Relaxed structures: Fm-3m MgS(100) on Fm-3m NaF(100)

4 cells of MgS(100) on 5 of NaF(100), with [01-1] along [01-3]; the film is strained by −1.9% and −1.9% in the plane and +1.4% along its normal. The learned potential PET-MAD placed the film on the substrate, for up to three pairs of terminations. DFT then relaxed up to 6 Å on each side of the interface, with the rest of the substrate held and the rest of the film rigid, and the same atoms of each slab alone.

The interface (40 F, 28 Mg, 40 Na and 28 S atoms), relaxed in r2SCAN+rVV10:
136
Lattice="3.2144 6.4288 0 -6.4288 3.2144 0 0 0 48" pbc="T T F"
F -6.427 3.213 6.545
F -3.212 3.213 6.545
F 0.002 3.213 6.545
F -3.212 6.427 6.545
F 0.002 6.427 6.545
Na -1.607 1.605 6.582
Na -4.821 4.819 6.582
Na -1.607 4.819 6.582
Na 1.608 4.819 6.582
Na -1.607 8.033 6.582
F -1.6 1.611 8.862
Na -6.423 3.217 8.856
Na -3.209 3.217 8.856
Na 0.006 3.217 8.856
F -4.814 4.825 8.862
F -1.6 4.825 8.862
F 1.615 4.825 8.862
Na -3.209 6.432 8.856
Na 0.006 6.432 8.856
F -1.6 8.04 8.862
F 0 0 11.15
Na -1.607 1.607 11.15
F -3.214 3.214 11.15
F 0 3.214 11.15
Na -4.822 4.822 11.15
Na -1.607 4.822 11.15
Na 1.607 4.822 11.15
F -3.214 6.429 11.15
F 0 6.429 11.15
Na -1.607 8.036 11.15
Na 0 0 13.423
F -1.607 1.607 13.423
Na -3.214 3.214 13.423
Na 0 3.214 13.423
F -4.822 4.822 13.423
F -1.607 4.822 13.423
F 1.607 4.822 13.423
Na -3.214 6.429 13.423
Na 0 6.429 13.423
F -1.607 8.036 13.423
F 0 0 15.696
Na -1.607 1.607 15.696
F -3.214 3.214 15.696
F 0 3.214 15.696
Na -4.822 4.822 15.696
Na -1.607 4.822 15.696
Na 1.607 4.822 15.696
F -3.214 6.429 15.696
F 0 6.429 15.696
Na -1.607 8.036 15.696
Na 0.004 0.007 17.983
F -1.608 1.601 17.988
Na -3.208 3.212 17.984
Na 0 3.216 17.977
F -4.813 4.822 17.988
F -1.615 4.824 17.988
F 1.609 4.831 17.988
Na -3.219 6.434 17.984
Na -0.004 6.425 17.983
F -1.607 8.038 17.966
F 0 3.217 20.239
Na -1.606 8.039 20.196
Na -1.596 1.586 20.269
F -6.387 3.196 20.3
F -3.234 3.177 20.3
Na -4.797 4.835 20.268
Na -1.629 4.814 20.27
Na 1.597 4.847 20.268
F -3.192 6.473 20.3
F -0.04 6.452 20.301
F -1.615 1.574 22.492
Na 0.001 3.217 22.492
F -4.784 4.818 22.489
F -1.641 4.836 22.493
F 1.617 4.861 22.489
Na 0.013 0.061 22.648
Na -3.155 3.21 22.651
Na -3.269 6.446 22.65
Na -0.009 6.376 22.652
F -1.602 8.048 23.319
Mg -1.597 8.056 25.31
S -2.391 2.469 25.598
S -5.648 4.049 25.598
S -0.756 5.639 25.599
S -4.016 7.22 25.599
Mg 0.012 3.237 25.868
Mg -3.202 4.844 25.858
Mg 1.619 6.453 25.858
Mg -2.429 2.429 28.26
S 0.012 3.238 28.344
Mg -5.608 4.011 28.259
S -3.202 4.845 28.34
Mg -0.796 5.68 28.26
S 1.62 6.452 28.34
Mg -3.974 7.261 28.259
S -1.595 8.06 28.291
S -2.399 2.434 30.937
Mg 0.012 3.237 30.937
S -5.613 4.041 30.937
Mg -3.202 4.845 30.937
S -0.792 5.648 30.937
Mg 1.619 6.452 30.937
S -4.006 7.255 30.937
Mg -1.595 8.059 30.937
Mg -2.399 2.434 33.563
S 0.012 3.237 33.563
Mg -5.613 4.041 33.563
S -3.202 4.845 33.563
Mg -0.792 5.648 33.563
S 1.619 6.452 33.563
Mg -4.006 7.255 33.563
S -1.595 8.059 33.563
S -2.399 2.434 36.188
Mg 0.012 3.237 36.188
S -5.613 4.041 36.188
Mg -3.202 4.845 36.188
S -0.792 5.648 36.188
Mg 1.619 6.452 36.188
S -4.006 7.255 36.188
Mg -1.595 8.059 36.188
S 0.011 3.236 38.78
S -3.203 4.843 38.78
S 1.619 6.451 38.78
S -1.596 8.058 38.78
Mg -2.399 2.434 38.867
Mg -5.614 4.041 38.867
Mg -0.792 5.648 38.867
Mg -4.007 7.255 38.867
Mg 0.01 3.238 41.31
Mg -3.204 4.846 41.31
Mg 1.617 6.453 41.31
Mg -1.597 8.06 41.31
S -2.4 2.433 41.503
S -5.614 4.04 41.503
S -0.792 5.647 41.503
S -4.007 7.254 41.503

The strained slab of Fm-3m MgS(100) alone (28 Mg and 28 S atoms), relaxed in r2SCAN+rVV10:
56
Lattice="3.2144 6.4288 0 -6.4288 3.2144 0 0 0 30.24" pbc="T T F"
S -2.399 2.438 7.161
S -5.613 4.046 7.161
S -0.792 5.653 7.161
S -4.006 7.26 7.161
Mg 0.011 3.243 7.36
Mg -3.203 4.85 7.36
Mg 1.619 6.457 7.36
Mg -1.596 8.064 7.36
Mg -2.398 2.439 9.818
Mg -5.612 4.046 9.818
Mg -0.791 5.653 9.818
Mg -4.005 7.26 9.818
S 0.013 3.242 9.886
S -3.202 4.85 9.886
S 1.62 6.457 9.886
S -1.594 8.064 9.886
S -2.396 2.44 12.495
Mg 0.014 3.243 12.495
S -5.611 4.047 12.495
Mg -3.2 4.851 12.495
S -0.789 5.654 12.495
Mg 1.622 6.458 12.495
S -4.004 7.261 12.495
Mg -1.593 8.065 12.495
Mg -2.396 2.44 15.12
S 0.014 3.243 15.12
Mg -5.611 4.047 15.12
S -3.2 4.851 15.12
Mg -0.789 5.654 15.12
S 1.622 6.458 15.12
Mg -4.004 7.261 15.12
S -1.593 8.065 15.12
S -2.396 2.44 17.746
Mg 0.014 3.243 17.746
S -5.611 4.047 17.746
Mg -3.2 4.851 17.746
S -0.789 5.654 17.746
Mg 1.622 6.458 17.746
S -4.004 7.261 17.746
Mg -1.593 8.065 17.746
S 0.014 3.242 20.338
S -3.201 4.849 20.338
S 1.621 6.457 20.338
S -1.593 8.064 20.338
Mg -2.397 2.44 20.425
Mg -5.611 4.047 20.425
Mg -0.79 5.654 20.425
Mg -4.004 7.261 20.425
Mg 0.012 3.244 22.868
Mg -3.202 4.851 22.868
Mg 1.62 6.459 22.868
Mg -1.595 8.066 22.868
S -2.397 2.439 23.061
S -5.612 4.046 23.061
S -0.79 5.653 23.061
S -4.004 7.26 23.061
